Relaxed point defects in YCo4Al (Cmmm)

Each is one defect in a periodic cell, named by the atoms that it adds and removes. Nearby atoms may have rearranged, and its site needn't be the most stable one. Unless it was free, the lattice is the bulk crystal's, which may come from another functional.

One interstitial H atom (Al8Co32HY8, net moment 0.1 μB), relaxed in r2SCAN with the lattice free:
49
Lattice="4.9082 0.008 7.9802 -4.9082 -0.008 7.9802 4.8954 -8.9557 0" pbc="T T T"
Co 3.668 -6.744 2.04
Co 1.22 -2.266 1.969
Co 2.375 -7.271 4.006
Co 4.96 -6.217 4.006
Y 2.528 -4.465 4.006
Co 0.09 -2.838 4.006
Co 2.35 -1.695 4.006
Y -0.088 -0.067 4.006
Co 3.668 -6.744 5.972
Al -0.004 -4.504 6.002
Al 4.901 -4.5 6.007
Co -1.238 -2.275 5.959
Co 1.22 -2.266 6.044
Co 3.678 -2.257 5.959
Al -2.461 -0.032 6.007
Al 2.444 -0.028 6.002
Co 1.23 -6.747 6.061
Co 6.105 -6.741 6.061
Co 2.543 -7.288 8.019
Co 7.451 -7.28 7.974
Co -0.116 -6.208 7.974
Co 4.793 -6.2 8.019
Y 2.396 -4.501 8.003
Y 7.304 -4.494 7.99
Co -0.1 -2.812 7.996
Co 4.808 -2.804 7.997
Co -2.368 -1.729 7.997
Co 2.54 -1.721 7.996
Y -4.864 -0.039 7.99
Y 0.044 -0.031 8.003
Co 1.198 -6.749 9.931
Co 6.138 -6.74 9.931
Co 1.22 -2.266 9.946
Al -0.007 -4.508 9.986
Al 4.905 -4.496 9.99
Co -1.23 -2.265 10.034
Co 3.67 -2.267 10.034
Al -2.464 -0.037 9.99
Al 2.447 -0.024 9.986
Co 3.668 -6.744 10.06
Co 2.164 -7.396 11.985
H 3.668 -6.744 12.005
Co 5.171 -6.092 11.985
Y 2.482 -4.529 11.987
Co 0.09 -2.8 11.987
Co 2.35 -1.733 11.987
Y -0.041 -0.003 11.987
Co 3.668 -6.744 13.913
Co 1.22 -2.266 14.027
